Relaxed structures: Al0.1875Ga0.8125As0.1875P0.8125/GaAs0.1875P0.8125 on AlP(110)

Each layer is strained to the substrate's lattice, and an alloy is one quasirandom cell.

Bulk GaAs0.1875P0.8125, strained in its (110) plane (3 As, 16 Ga and 13 P atoms), relaxed in r2SCAN+rVV10:
32
Lattice="7.7259 0 0 0 10.926 0 0 0 7.7545" pbc="T T T"
Ga 7.683 5.465 0.925
Ga 0 10.892 0.926
Ga 3.863 0.011 0.962
As 1.945 4.095 0.955
P 5.778 4.096 0.955
Ga 3.904 5.511 0.962
P 1.946 9.559 0.955
P 5.78 9.559 0.954
P 3.872 1.353 2.915
As 7.719 1.352 2.915
Ga 5.755 2.768 2.909
P 3.869 6.839 2.916
As 7.719 6.837 2.915
Ga 1.972 8.231 2.908
Ga 5.753 8.241 2.913
Ga 1.974 2.732 2.952
Ga 3.871 0.002 4.855
P 1.946 4.097 4.862
P 5.78 4.096 4.86
Ga 7.724 5.429 4.889
Ga 3.865 5.474 4.855
P 1.946 9.559 4.861
P 5.781 9.559 4.86
Ga 7.72 10.882 4.89
Ga 1.94 2.686 6.743
P 3.87 1.353 6.779
P 7.717 1.355 6.778
Ga 5.784 2.724 6.783
P 3.869 6.837 6.778
P 7.719 6.841 6.776
Ga 1.941 8.187 6.785
Ga 5.785 8.195 6.778

A superlattice of the two layers (6 Al, 12 As, 58 Ga and 52 P atoms), relaxed in r2SCAN:
128
Lattice="7.7259 0 0 0 10.926 0 0 0 31.0377" pbc="T T T"
Ga 3.903 0.023 0.981
Al 7.677 0.032 0.976
As 1.923 4.098 0.975
P 5.795 4.094 0.971
Ga 3.902 5.489 0.968
Al 7.679 5.503 0.984
As 1.924 9.555 0.967
P 5.793 9.551 0.976
P 3.876 1.361 2.927
P 7.711 1.362 2.917
Ga 1.929 2.69 2.947
Ga 5.796 2.736 2.914
P 3.875 6.825 2.908
P 7.711 6.829 2.934
Ga 5.792 8.205 2.927
Ga 1.932 8.16 2.953
Ga 7.716 0.003 4.839
P 1.923 4.083 4.841
P 5.8 4.082 4.842
Ga 3.869 5.415 4.794
P 1.924 9.571 4.841
P 5.798 9.573 4.845
Ga 7.715 5.455 4.851
Ga 3.869 10.918 4.851
Ga 1.936 2.696 6.745
Ga 1.89 8.199 6.749
P 3.877 1.361 6.777
P 7.713 1.365 6.772
Al 5.793 2.741 6.782
As 3.874 6.822 6.768
P 7.708 6.829 6.777
Ga 5.829 8.243 6.78
Ga 3.901 0.033 8.734
Al 7.683 0.046 8.733
As 1.919 4.087 8.735
P 5.802 4.083 8.74
Al 7.68 5.503 8.733
P 5.8 9.568 8.74
Ga 3.902 5.463 8.776
As 1.922 9.565 8.751
P 3.879 1.364 10.687
P 7.713 1.366 10.679
Ga 1.929 2.69 10.711
Ga 5.802 2.738 10.689
P 3.879 6.823 10.693
P 7.714 6.829 10.683
Ga 1.934 8.157 10.73
Ga 5.796 8.204 10.683
Ga 7.72 0.002 12.593
P 1.923 4.084 12.603
P 5.806 4.083 12.621
Ga 3.87 5.415 12.579
Ga 7.722 5.463 12.606
P 1.925 9.569 12.621
P 5.803 9.57 12.602
Ga 3.871 10.912 12.606
P 3.872 1.349 14.53
P 7.721 1.35 14.528
Ga 1.938 2.687 14.501
As 3.869 6.839 14.542
P 7.719 6.842 14.528
Ga 5.831 8.242 14.541
Al 5.792 2.721 14.553
Ga 1.894 8.231 14.559
Ga 7.684 5.466 16.44
Ga 3.861 0.02 16.482
As 1.94 4.083 16.485
P 5.785 4.084 16.49
Ga 3.904 5.486 16.543
P 1.942 9.573 16.495
P 5.788 9.577 16.486
Ga 0.007 10.907 16.452
P 3.874 1.356 18.444
As 7.72 1.354 18.449
Ga 5.759 2.767 18.449
As 7.723 6.837 18.434
Ga 1.973 8.235 18.439
Ga 5.758 8.243 18.44
Ga 1.973 2.73 18.488
P 3.871 6.844 18.466
Ga 3.872 0.002 20.385
P 1.948 4.099 20.396
P 5.781 4.099 20.395
Ga -0.001 5.431 20.415
Ga 3.867 5.478 20.401
P 1.947 9.56 20.391
P 5.781 9.557 20.39
Ga 7.72 10.88 20.42
P 3.871 1.353 22.309
P 7.717 1.354 22.309
Ga 1.94 2.686 22.276
Ga 5.784 2.724 22.314
P 3.87 6.84 22.319
P 7.72 6.84 22.306
Ga 1.943 8.188 22.313
Ga 5.785 8.196 22.31
Ga 3.864 0.011 24.247
As 1.945 4.095 24.245
P 5.778 4.096 24.241
Ga 7.682 5.467 24.211
P 1.946 9.562 24.233
P 5.782 9.56 24.242
Ga 0.001 10.892 24.212
Ga 3.903 5.513 24.254
As 7.72 1.348 26.206
P 3.872 1.352 26.203
Ga 1.975 2.73 26.242
Ga 5.755 2.764 26.192
P 3.87 6.845 26.202
As 7.722 6.837 26.206
Ga 1.973 8.237 26.183
Ga 5.756 8.243 26.204
Ga 3.871 0.008 28.149
P 5.777 4.097 28.134
Ga 3.869 5.476 28.136
P 1.948 9.561 28.133
P 1.949 4.096 28.152
Ga 7.721 5.422 28.179
P 5.778 9.561 28.152
Ga 7.718 10.881 28.187
Ga 1.939 2.693 30.039
Ga 1.941 8.153 30.022
P 3.877 1.363 30.076
P 7.709 1.369 30.074
Ga 5.784 2.743 30.061
P 3.877 6.821 30.063
P 7.71 6.828 30.073
Ga 5.783 8.197 30.067
